Relaxed structures from a DFT study of Rh on Cu's site at the 1/2⟨110⟩ edge dislocation in Cu (Fm-3m)

They can include metastable forms and reference structures, such as a clean host or a free molecule. Learned potentials proposed many of the starting structures, and made any amorphous part.

The defect in the dipole's cell (Cu743Rh), relaxed in PBEsol with the first 504 atoms held:
744
Lattice="39.2928 0 0 0.0652 24.6673 2.1821 0 0 8.7284" pbc="T T T"
Cu 5.089 1.185 0.643
Cu 7.713 1.241 0.63
Cu 12.999 1.242 0.629
Cu 15.63 1.194 0.639
Cu 10.354 1.254 0.627
Cu 18.799 7.198 0.646
Cu 26.096 0.787 0.714
Cu 28.706 0.751 0.716
Cu 23.487 0.863 0.704
Cu 20.872 0.974 0.684
Cu 2.47 1.083 0.664
Cu 18.251 1.096 0.66
Cu 4.413 7.314 0.707
Cu 16.393 7.328 0.745
Cu 6.801 7.376 0.841
Cu 14.007 7.36 0.882
Cu 9.194 7.347 0.952
Cu 11.606 7.337 0.968
Cu 11.69 3.262 1.247
Cu 1.09 3.043 1.344
Cu 19.637 3.057 1.338
Cu 3.714 3.163 1.313
Cu 6.355 3.248 1.277
Cu 14.358 3.248 1.267
Cu 17.007 3.177 1.303
Cu 9.016 3.266 1.251
Cu 25.071 9.005 1.345
Cu 27.552 8.967 1.328
Cu 27.433 2.8 1.384
Cu 30.016 2.782 1.385
Cu 32.599 2.797 1.386
Cu 35.184 2.846 1.381
Cu 22.25 2.94 1.364
Cu 24.846 2.852 1.379
Cu 37.776 2.931 1.367
Cu 22.6 9.085 1.366
Cu 20.147 9.207 1.397
Cu 3.089 9.328 1.43
Cu 17.708 9.346 1.448
Cu 22.742 15.31 1.433
Cu 5.526 9.432 1.498
Cu 15.269 9.433 1.52
Cu 20.303 15.45 1.482
Cu 15.375 15.643 1.532
Cu 17.848 15.568 1.511
Cu 7.921 15.679 1.546
Cu 12.893 15.679 1.548
Cu 10.399 9.442 1.607
Cu 12.832 9.444 1.587
Cu 7.966 9.455 1.571
Cu 10.407 15.689 1.554
Cu 10.356 5.27 1.825
Cu 13.034 5.269 1.841
Cu 4.961 5.233 1.935
Cu 15.742 5.24 1.909
Cu 7.671 5.276 1.856
Cu 21.044 5.02 2.031
Cu 38.989 5.01 2.039
Cu 2.3 5.124 2.001
Cu 18.425 5.138 1.986
Cu 28.745 4.833 2.072
Cu 31.298 4.831 2.073
Cu 23.625 4.925 2.056
Cu 26.189 4.862 2.068
Cu 33.853 4.858 2.071
Cu 36.414 4.918 2.061
Cu 23.883 11.112 2.106
Cu 26.346 11.054 2.075
Cu 21.429 11.22 2.137
Cu 24.061 17.325 2.143
Cu 18.982 11.357 2.171
Cu 4.266 11.46 2.203
Cu 6.72 11.522 2.248
Cu 16.533 11.468 2.212
Cu 21.652 17.459 2.234
Cu 24.803 23.457 2.235
Cu 22.181 23.559 2.213
Cu 19.561 23.681 2.189
Cu 3.9 23.779 2.171
Cu 16.947 23.789 2.17
Cu 6.506 23.856 2.16
Cu 9.114 23.892 2.158
Cu 11.727 23.894 2.159
Cu 14.338 23.862 2.16
Cu 9.175 11.532 2.286
Cu 11.625 11.528 2.291
Cu 14.078 11.518 2.26
Cu 19.193 17.585 2.266
Cu 6.636 17.729 2.274
Cu 14.188 17.732 2.275
Cu 16.699 17.677 2.273
Cu 9.154 17.755 2.276
Cu 11.671 17.755 2.277
Cu 3.779 1.138 2.835
Cu 6.399 1.22 2.817
Cu 14.316 1.224 2.814
Cu 16.941 1.15 2.831
Cu 9.031 1.251 2.81
Cu 11.678 1.251 2.809
Cu 24.998 6.94 2.784
Cu 27.512 6.899 2.781
Cu 30.03 6.886 2.78
Cu 32.547 6.896 2.782
Cu 35.064 6.934 2.784
Cu 22.495 7.017 2.787
Cu 37.572 7.008 2.784
Cu 0.765 7.115 2.794
Cu 20.02 7.13 2.805
Cu 3.209 7.248 2.841
Cu 25.143 13.148 2.826
Cu 24.791 0.82 2.893
Cu 27.4 0.765 2.898
Cu 22.18 0.915 2.877
Cu 1.16 1.023 2.858
Cu 19.562 1.036 2.854
Cu 17.591 7.269 2.869
Cu 22.69 13.235 2.871
Cu 20.244 13.369 2.907
Cu 17.794 13.494 2.938
Cu 5.608 7.36 2.953
Cu 15.2 7.36 2.996
Cu 5.47 13.57 2.965
Cu 7.936 13.607 2.993
Cu 10.403 13.612 3.007
Cu 12.869 13.604 2.997
Cu 15.334 13.572 2.97
Cu 20.692 19.578 3.042
Cu 18.099 19.684 3.009
Cu 7.864 19.8 2.985
Cu 10.417 19.815 2.985
Cu 12.971 19.803 2.987
Cu 15.529 19.76 2.993
Cu 12.81 7.347 3.118
Cu 7.995 7.365 3.088
Cu 23.334 19.458 3.099
Cu 10.399 7.336 3.155
Cu 7.683 3.263 3.444
Cu 10.353 3.264 3.428
Cu 13.026 3.259 3.437
Cu 20.946 2.996 3.534
Cu 39.077 2.984 3.539
Cu 2.4 3.104 3.512
Cu 18.324 3.12 3.504
Cu 5.032 3.214 3.477
Cu 15.685 3.222 3.467
Cu 23.833 9.04 3.537
Cu 26.311 8.982 3.518
Cu 28.795 8.958 3.506
Cu 26.14 2.821 3.565
Cu 28.725 2.787 3.567
Cu 31.308 2.786 3.568
Cu 33.891 2.817 3.567
Cu 23.549 2.892 3.555
Cu 36.479 2.884 3.558
Cu 21.371 9.142 3.562
Cu 1.87 9.259 3.587
Cu 18.926 9.278 3.602
Cu 4.307 9.389 3.643
Cu 23.96 15.253 3.582
Cu 21.523 15.38 3.643
Cu 14.05 9.445 3.74
Cu 16.489 9.4 3.664
Cu 6.747 9.452 3.719
Cu 19.077 15.513 3.68
Cu 16.613 15.611 3.704
Cu 6.678 15.664 3.721
Cu 9.164 15.687 3.733
Cu 11.65 15.686 3.735
Cu 14.135 15.665 3.723
Cu 22.108 21.536 3.732
Cu 19.487 21.659 3.703
Cu 6.545 21.821 3.673
Cu 14.296 21.827 3.674
Cu 16.885 21.76 3.683
Cu 9.128 21.856 3.671
Cu 11.711 21.858 3.672
Cu 9.183 9.448 3.778
Cu 11.615 9.441 3.786
Cu 24.745 21.429 3.769
Cu 9.018 5.274 4.016
Cu 11.693 5.269 4.009
Cu 17.093 5.196 4.133
Cu 6.315 5.265 4.074
Cu 14.385 5.262 4.051
Cu 24.909 4.889 4.246
Cu 35.132 4.884 4.25
Cu 22.338 4.968 4.228
Cu 37.699 4.961 4.234
Cu 0.993 5.065 4.204
Cu 19.741 5.077 4.194
Cu 3.622 5.183 4.154
Cu 27.468 4.844 4.253
Cu 30.021 4.828 4.255
Cu 32.575 4.841 4.255
Cu 25.114 11.077 4.273
Cu 22.654 11.16 4.304
Cu 20.205 11.288 4.336
Cu 5.203 23.822 4.347
Cu 15.642 23.831 4.346
Cu 7.809 23.879 4.34
Cu 10.42 23.897 4.341
Cu 13.033 23.882 4.341
Cu 17.758 11.419 4.373
Cu 5.492 11.499 4.407
Cu 15.305 11.501 4.418
Cu 22.862 17.388 4.38
Cu 20.428 17.526 4.438
Cu 26.115 23.425 4.424
Cu 23.492 23.503 4.407
Cu 20.87 23.62 4.383
Cu 18.253 23.739 4.361
Cu 7.948 11.531 4.452
Cu 10.4 11.53 4.475
Cu 12.851 11.526 4.461
Cu 17.949 17.636 4.453
Cu 7.895 17.745 4.457
Cu 12.93 17.747 4.459
Cu 15.445 17.709 4.456
Cu 10.413 17.758 4.459
Cu 20.872 0.974 5.048
Cu 2.47 1.083 5.029
Cu 18.251 1.096 5.024
Cu 5.089 1.185 5.007
Cu 7.713 1.241 4.994
Cu 12.999 1.242 4.993
Cu 15.63 1.194 5.003
Cu 10.354 1.254 4.991
Cu 26.254 6.915 4.964
Cu 28.771 6.889 4.962
Cu 31.288 6.888 4.963
Cu 33.806 6.911 4.966
Cu 23.744 6.974 4.967
Cu 36.32 6.966 4.966
Cu 21.253 7.069 4.975
Cu 38.819 7.058 4.969
Cu 1.993 7.179 4.992
Cu 18.799 7.198 5.011
Cu 23.916 13.183 5.031
Cu 26.096 0.787 5.079
Cu 28.706 0.751 5.08
Cu 23.487 0.863 5.068
Cu 4.413 7.314 5.071
Cu 16.393 7.328 5.109
Cu 21.467 13.3 5.072
Cu 19.02 13.436 5.105
Cu 16.565 13.54 5.136
Cu 6.801 7.376 5.206
Cu 14.007 7.36 5.246
Cu 6.703 13.594 5.162
Cu 9.17 13.612 5.185
Cu 11.636 13.61 5.187
Cu 14.101 13.593 5.167
Cu 22.005 19.517 5.248
Cu 19.391 19.634 5.205
Cu 16.812 19.727 5.182
Cu 6.586 19.781 5.169
Cu 9.141 19.811 5.166
Cu 11.694 19.812 5.167
Cu 14.249 19.785 5.171
Cu 9.194 7.347 5.316
Cu 11.606 7.337 5.332
Cu 24.681 19.411 5.322
Cu 6.355 3.248 5.641
Cu 14.358 3.248 5.632
Cu 9.016 3.266 5.615
Cu 11.69 3.262 5.612
Cu 27.433 2.8 5.749
Cu 35.184 2.846 5.746
Cu 22.25 2.94 5.728
Cu 24.846 2.852 5.743
Cu 37.776 2.931 5.731
Cu 1.09 3.043 5.708
Cu 19.637 3.057 5.702
Cu 3.714 3.163 5.677
Cu 17.007 3.177 5.668
Cu 25.071 9.005 5.709
Cu 27.552 8.967 5.693
Cu 22.6 9.085 5.73
Cu 30.016 2.782 5.75
Cu 32.599 2.797 5.75
Cu 20.147 9.207 5.761
Cu 3.089 9.328 5.794
Cu 17.708 9.346 5.812
Cu 22.742 15.31 5.798
Cu 20.303 15.45 5.846
Cu 5.526 9.432 5.862
Cu 15.269 9.433 5.884
Cu 7.966 9.455 5.936
Cu 15.375 15.643 5.896
Cu 17.848 15.568 5.875
Cu 7.921 15.679 5.91
Cu 10.407 15.689 5.918
Cu 12.893 15.679 5.912
Cu 23.424 21.477 5.933
Cu 20.795 21.598 5.898
Cu 18.184 21.713 5.874
Cu 5.251 21.791 5.859
Cu 7.837 21.843 5.854
Cu 13.003 21.847 5.855
Cu 15.589 21.798 5.86
Cu 10.42 21.861 5.854
Cu 10.399 9.442 5.971
Cu 12.832 9.444 5.951
Cu 7.671 5.276 6.22
Cu 10.356 5.27 6.189
Cu 13.034 5.268 6.205
Cu 18.425 5.138 6.35
Cu 4.961 5.233 6.299
Cu 15.742 5.24 6.273
Cu 28.745 4.833 6.436
Cu 31.298 4.831 6.437
Cu 23.625 4.925 6.421
Cu 26.189 4.862 6.432
Cu 33.853 4.858 6.435
Cu 36.414 4.918 6.425
Cu 21.044 5.02 6.395
Cu 38.989 5.01 6.403
Cu 2.3 5.124 6.365
Cu 26.346 11.054 6.439
Cu 23.883 11.112 6.471
Cu 21.429 11.22 6.501
Cu 18.982 11.357 6.535
Cu 24.061 17.325 6.507
Cu 3.9 23.779 6.536
Cu 16.947 23.789 6.534
Cu 6.506 23.856 6.524
Cu 9.114 23.892 6.523
Cu 11.727 23.894 6.523
Cu 14.338 23.862 6.525
Cu 4.266 11.46 6.567
Cu 6.72 11.522 6.612
Cu 9.175 11.532 6.65
Cu 14.078 11.518 6.624
Cu 16.533 11.468 6.577
Cu 21.652 17.459 6.599
Cu 19.193 17.585 6.631
Cu 6.636 17.729 6.638
Cu 14.188 17.732 6.639
Cu 16.699 17.677 6.637
Cu 9.154 17.755 6.641
Cu 11.671 17.755 6.642
Cu 24.803 23.457 6.599
Cu 22.181 23.559 6.577
Cu 19.561 23.681 6.553
Cu 11.625 11.528 6.655
Cu 24.998 6.94 7.148
Cu 27.512 6.899 7.145
Cu 30.03 6.886 7.144
Cu 32.547 6.896 7.146
Cu 35.064 6.934 7.148
Cu 37.572 7.008 7.148
Cu 22.18 0.915 7.241
Cu 1.16 1.023 7.222
Cu 19.562 1.036 7.218
Cu 3.779 1.138 7.199
Cu 6.399 1.22 7.181
Cu 14.316 1.224 7.178
Cu 16.941 1.15 7.195
Cu 9.031 1.251 7.173
Cu 11.678 1.251 7.173
Cu 22.495 7.017 7.151
Cu 0.765 7.115 7.157
Cu 20.02 7.13 7.168
Cu 3.209 7.248 7.204
Cu 17.591 7.269 7.233
Cu 25.143 13.148 7.19
Cu 22.69 13.235 7.235
Cu 24.791 0.82 7.256
Cu 27.4 0.765 7.262
Cu 5.608 7.36 7.316
Cu 20.244 13.369 7.271
Cu 17.794 13.494 7.303
Cu 5.47 13.57 7.33
Cu 15.334 13.572 7.334
Cu 7.864 19.8 7.349
Cu 10.417 19.815 7.349
Cu 15.2 7.36 7.36
Cu 7.936 13.607 7.357
Cu 10.403 13.612 7.371
Cu 12.869 13.604 7.362
Cu 20.692 19.578 7.406
Cu 18.099 19.684 7.374
Cu 12.971 19.803 7.351
Cu 15.529 19.76 7.357
Cu 10.399 7.336 7.519
Cu 12.809 7.347 7.482
Cu 7.995 7.365 7.452
Cu 23.334 19.458 7.463
Cu 5.032 3.214 7.841
Cu 15.685 3.222 7.83
Cu 7.683 3.263 7.808
Cu 10.353 3.264 7.792
Cu 13.026 3.259 7.801
Cu 26.14 2.821 7.929
Cu 28.725 2.787 7.931
Cu 31.308 2.786 7.932
Cu 33.891 2.817 7.931
Cu 23.549 2.892 7.919
Cu 36.479 2.884 7.921
Cu 20.946 2.996 7.898
Cu 39.077 2.984 7.902
Cu 2.4 3.104 7.875
Cu 18.324 3.12 7.868
Cu 23.833 9.04 7.901
Cu 26.311 8.982 7.882
Cu 28.795 8.958 7.869
Cu 21.371 9.142 7.926
Cu 23.96 15.253 7.947
Cu 1.87 9.259 7.951
Cu 18.926 9.278 7.965
Cu 4.307 9.389 8.007
Cu 16.489 9.4 8.028
Cu 21.523 15.379 8.007
Cu 19.077 15.513 8.045
Cu 6.545 21.821 8.037
Cu 14.296 21.827 8.038
Cu 16.885 21.76 8.048
Cu 9.128 21.856 8.036
Cu 11.711 21.858 8.036
Cu 9.183 9.448 8.142
Cu 14.05 9.445 8.104
Cu 6.747 9.452 8.083
Cu 16.613 15.611 8.069
Cu 6.678 15.664 8.086
Cu 9.164 15.687 8.098
Cu 11.65 15.686 8.099
Cu 14.135 15.665 8.088
Cu 24.745 21.429 8.134
Cu 22.108 21.536 8.097
Cu 19.487 21.659 8.067
Cu 11.615 9.441 8.15
Cu 6.315 5.265 8.438
Cu 9.018 5.274 8.38
Cu 11.693 5.269 8.373
Cu 14.385 5.262 8.414
Cu 3.622 5.183 8.518
Cu 17.093 5.196 8.497
Cu 27.468 4.844 8.616
Cu 30.021 4.828 8.618
Cu 32.575 4.841 8.619
Cu 24.909 4.889 8.609
Cu 35.132 4.884 8.613
Cu 22.338 4.968 8.592
Cu 37.699 4.961 8.597
Cu 0.993 5.065 8.568
Cu 19.741 5.077 8.558
Cu 25.114 11.077 8.637
Cu 22.654 11.16 8.668
Cu 20.205 11.288 8.699
Cu 17.758 11.419 8.737
Cu 22.862 17.388 8.744
Cu 20.87 23.62 8.748
Cu 18.253 23.739 8.725
Cu 5.203 23.822 8.711
Cu 15.642 23.831 8.711
Cu 7.809 23.879 8.705
Cu 10.42 23.897 8.706
Cu 13.033 23.882 8.706
Cu 5.492 11.499 8.771
Cu 7.948 11.531 8.816
Cu 10.4 11.53 8.839
Cu 12.851 11.526 8.825
Cu 15.305 11.501 8.782
Cu 20.428 17.526 8.803
Cu 17.949 17.636 8.818
Cu 7.895 17.745 8.822
Cu 12.93 17.747 8.823
Cu 15.445 17.709 8.821
Cu 10.413 17.758 8.824
Cu 26.115 23.425 8.789
Cu 23.492 23.503 8.771
Cu 26.254 6.915 9.328
Cu 28.771 6.889 9.326
Cu 31.288 6.888 9.327
Cu 33.806 6.911 9.329
Cu 23.744 6.974 9.331
Cu 36.32 6.966 9.33
Cu 21.253 7.069 9.338
Cu 38.819 7.058 9.332
Cu 1.993 7.179 9.356
Cu 23.916 13.183 9.396
Cu 21.467 13.3 9.436
Cu 19.02 13.436 9.47
Cu 16.565 13.54 9.501
Cu 6.703 13.594 9.527
Cu 9.17 13.612 9.549
Cu 14.101 13.593 9.532
Cu 16.812 19.727 9.546
Cu 6.586 19.781 9.534
Cu 9.141 19.811 9.531
Cu 11.694 19.812 9.532
Cu 14.249 19.785 9.536
Cu 11.636 13.61 9.552
Cu 22.005 19.517 9.613
Cu 19.391 19.634 9.57
Cu 24.681 19.411 9.687
Cu 18.184 21.713 10.239
Cu 5.251 21.791 10.224
Cu 7.837 21.843 10.218
Cu 13.003 21.847 10.22
Cu 15.589 21.798 10.224
Cu 10.42 21.861 10.219
Cu 23.424 21.477 10.297
Cu 20.795 21.598 10.263
Cu 31.317 0.75 0.717
Cu 33.926 0.785 0.713
Cu 36.534 0.858 0.705
Cu 39.149 0.967 0.688
Cu 30.037 8.953 1.322
Cu 32.524 8.96 1.329
Cu 35.009 8.996 1.344
Cu 37.484 9.075 1.36
Cu 0.648 9.191 1.386
Cu 25.178 15.215 1.362
Cu 34.918 15.191 1.39
Cu 37.357 15.311 1.443
Cu 0.508 15.44 1.486
Cu 2.964 15.559 1.512
Cu 5.438 15.64 1.531
Cu 28.835 17.307 1.913
Cu 31.241 17.292 1.93
Cu 26.442 17.284 2.003
Cu 28.811 11.033 2.054
Cu 31.277 11.028 2.056
Cu 33.744 11.041 2.079
Cu 36.209 11.1 2.106
Cu 38.664 11.209 2.133
Cu 33.619 17.247 2.086
Cu 1.818 11.341 2.165
Cu 36.037 17.343 2.175
Cu 38.463 17.454 2.239
Cu 27.433 23.404 2.245
Cu 30.08 23.385 2.246
Cu 32.714 23.404 2.244
Cu 35.344 23.459 2.233
Cu 37.973 23.563 2.217
Cu 1.291 23.671 2.192
Cu 1.632 17.576 2.27
Cu 4.126 17.67 2.273
Cu 27.596 13.118 2.782
Cu 30.047 13.112 2.767
Cu 32.499 13.107 2.788
Cu 34.955 13.134 2.835
Cu 30.013 0.746 2.898
Cu 32.624 0.764 2.898
Cu 35.231 0.816 2.892
Cu 37.839 0.907 2.878
Cu 37.406 13.231 2.872
Cu 0.561 13.357 2.907
Cu 3.011 13.483 2.937
Cu 0.156 19.57 3.041
Cu 2.742 19.675 3.009
Cu 5.307 19.754 2.991
Cu 36.827 19.468 3.099
Cu 26.04 19.385 3.182
Cu 28.74 19.376 3.227
Cu 31.423 19.366 3.214
Cu 34.124 19.378 3.165
Cu 31.281 8.955 3.507
Cu 33.767 8.973 3.519
Cu 36.248 9.03 3.534
Cu 26.398 15.201 3.505
Cu 28.831 15.201 3.456
Cu 31.263 15.193 3.463
Cu 33.697 15.179 3.533
Cu 38.714 9.13 3.553
Cu 36.14 15.25 3.596
Cu 38.581 15.371 3.646
Cu 1.735 15.503 3.683
Cu 4.2 15.605 3.704
Cu 38.046 21.536 3.738
Cu 1.362 21.65 3.706
Cu 3.958 21.752 3.684
Cu 27.405 21.386 3.799
Cu 30.082 21.378 3.807
Cu 32.749 21.381 3.791
Cu 35.403 21.428 3.761
Cu 27.636 17.296 4.127
Cu 30.041 17.308 4.087
Cu 27.578 11.04 4.244
Cu 30.044 11.03 4.234
Cu 32.511 11.035 4.247
Cu 32.439 17.273 4.176
Cu 34.977 11.066 4.275
Cu 37.437 11.153 4.3
Cu 0.596 11.272 4.33
Cu 25.252 17.289 4.255
Cu 34.837 17.276 4.292
Cu 3.041 11.406 4.365
Cu 37.248 17.386 4.379
Cu 0.395 17.517 4.441
Cu 28.755 23.393 4.428
Cu 31.401 23.391 4.429
Cu 34.033 23.426 4.418
Cu 36.656 23.498 4.405
Cu 39.278 23.612 4.387
Cu 2.598 23.729 4.364
Cu 2.876 17.626 4.454
Cu 5.38 17.704 4.455
Cu 26.369 13.128 4.984
Cu 28.821 13.114 4.951
Cu 31.271 13.11 4.955
Cu 33.726 13.116 4.995
Cu 36.181 13.177 5.037
Cu 31.318 0.751 5.081
Cu 33.928 0.785 5.078
Cu 36.535 0.858 5.068
Cu 39.146 0.964 5.051
Cu 38.632 13.287 5.072
Cu 1.785 13.422 5.104
Cu 4.24 13.533 5.133
Cu 1.449 19.624 5.205
Cu 4.025 19.718 5.181
Cu 35.476 19.41 5.301
Cu 38.136 19.51 5.25
Cu 27.393 19.377 5.393
Cu 30.077 19.375 5.412
Cu 32.758 19.376 5.373
Cu 30.044 15.199 5.632
Cu 30.037 8.953 5.686
Cu 32.524 8.96 5.693
Cu 35.009 8.996 5.708
Cu 37.484 9.075 5.723
Cu 0.648 9.191 5.75
Cu 25.178 15.216 5.726
Cu 27.613 15.198 5.656
Cu 32.477 15.186 5.675
Cu 34.919 15.207 5.745
Cu 37.365 15.298 5.802
Cu 0.512 15.438 5.848
Cu 2.967 15.558 5.877
Cu 5.439 15.64 5.895
Cu 36.722 21.472 5.931
Cu 0.056 21.589 5.902
Cu 2.661 21.703 5.876
Cu 26.071 21.399 5.968
Cu 28.739 21.382 5.989
Cu 31.414 21.38 5.988
Cu 34.077 21.409 5.952
Cu 28.834 17.307 6.273
Cu 31.236 17.294 6.296
Cu 28.81 11.032 6.418
Cu 31.276 11.026 6.419
Cu 33.744 11.04 6.441
Cu 26.441 17.284 6.366
Cu 33.635 17.281 6.397
Cu 36.209 11.1 6.469
Cu 38.665 11.206 6.497
Cu 1.819 11.34 6.528
Cu 36.06 17.314 6.491
Cu 38.468 17.449 6.6
Cu 1.634 17.574 6.63
Cu 4.126 17.669 6.637
Cu 27.432 23.404 6.609
Cu 30.076 23.39 6.612
Cu 32.718 23.407 6.608
Cu 35.347 23.458 6.595
Cu 37.966 23.552 6.576
Cu 1.29 23.67 6.556
Cu 27.595 13.118 7.146
Cu 30.044 13.107 7.129
Cu 37.841 0.909 7.242
Cu 32.496 13.1 7.152
Cu 34.955 13.131 7.196
Cu 37.408 13.225 7.237
Cu 30.011 0.747 7.263
Cu 32.623 0.764 7.262
Cu 35.231 0.817 7.257
Cu 0.562 13.354 7.271
Cu 3.011 13.483 7.301
Cu 0.149 19.566 7.407
Cu 2.74 19.674 7.373
Cu 5.307 19.754 7.356
Cu 26.039 19.385 7.547
Cu 34.121 19.432 7.498
Cu 36.798 19.443 7.462
Cu 28.735 19.376 7.591
Cu 31.418 19.37 7.585
Cu 28.825 15.198 7.818
Cu 31.252 15.181 7.826
Cu 31.281 8.953 7.871
Cu 33.767 8.973 7.882
Cu 36.248 9.03 7.897
Cu 38.715 9.128 7.918
Cu 26.396 15.2 7.87
Cu 33.688 15.165 7.883
Cu 36.145 15.237 7.956
Cu 38.586 15.364 8.012
Cu 1.738 15.501 8.046
Cu 3.958 21.751 8.048
Cu 4.201 15.604 8.069
Cu 35.408 21.444 8.129
Cu 38.034 21.527 8.094
Cu 1.359 21.648 8.068
Cu 27.403 21.387 8.164
Cu 30.078 21.378 8.174
Cu 32.743 21.39 8.16
Cu 27.626 17.297 8.492
Cu 30.018 17.303 8.453
Cu 32.391 17.257 8.518
Cu 27.578 11.04 8.609
Cu 30.044 11.029 8.598
Cu 32.51 11.029 8.611
Cu 34.978 11.064 8.638
Cu 25.247 17.288 8.621
Cu 37.438 11.149 8.665
Cu 0.594 11.274 8.694
Cu 3.041 11.405 8.729
Rh 34.832 17.316 8.656
Cu 39.275 23.61 8.748
Cu 2.596 23.728 8.727
Cu 37.294 17.38 8.754
Cu 0.414 17.515 8.805
Cu 2.883 17.626 8.819
Cu 5.383 17.704 8.819
Cu 28.753 23.393 8.794
Cu 31.396 23.394 8.794
Cu 34.032 23.427 8.787
Cu 36.66 23.505 8.77
Cu 26.369 13.128 9.348
Cu 28.821 13.114 9.317
Cu 31.272 13.106 9.319
Cu 33.726 13.108 9.357
Cu 36.182 13.171 9.401
Cu 38.629 13.292 9.438
Cu 1.784 13.423 9.469
Cu 4.239 13.533 9.497
Cu 4.026 19.718 9.545
Cu 38.142 19.517 9.61
Cu 1.452 19.625 9.569
Cu 32.799 19.344 9.73
Cu 35.503 19.472 9.695
Cu 27.394 19.377 9.76
Cu 30.079 19.37 9.774
Cu 27.615 15.199 10.021
Cu 30.046 15.199 9.998
Cu 32.478 15.178 10.036
Cu 2.661 21.704 10.239
Cu 26.071 21.399 10.333
Cu 31.425 21.364 10.345
Cu 34.072 21.405 10.33
Cu 36.739 21.5 10.305
Cu 0.057 21.594 10.264
Cu 28.742 21.381 10.353
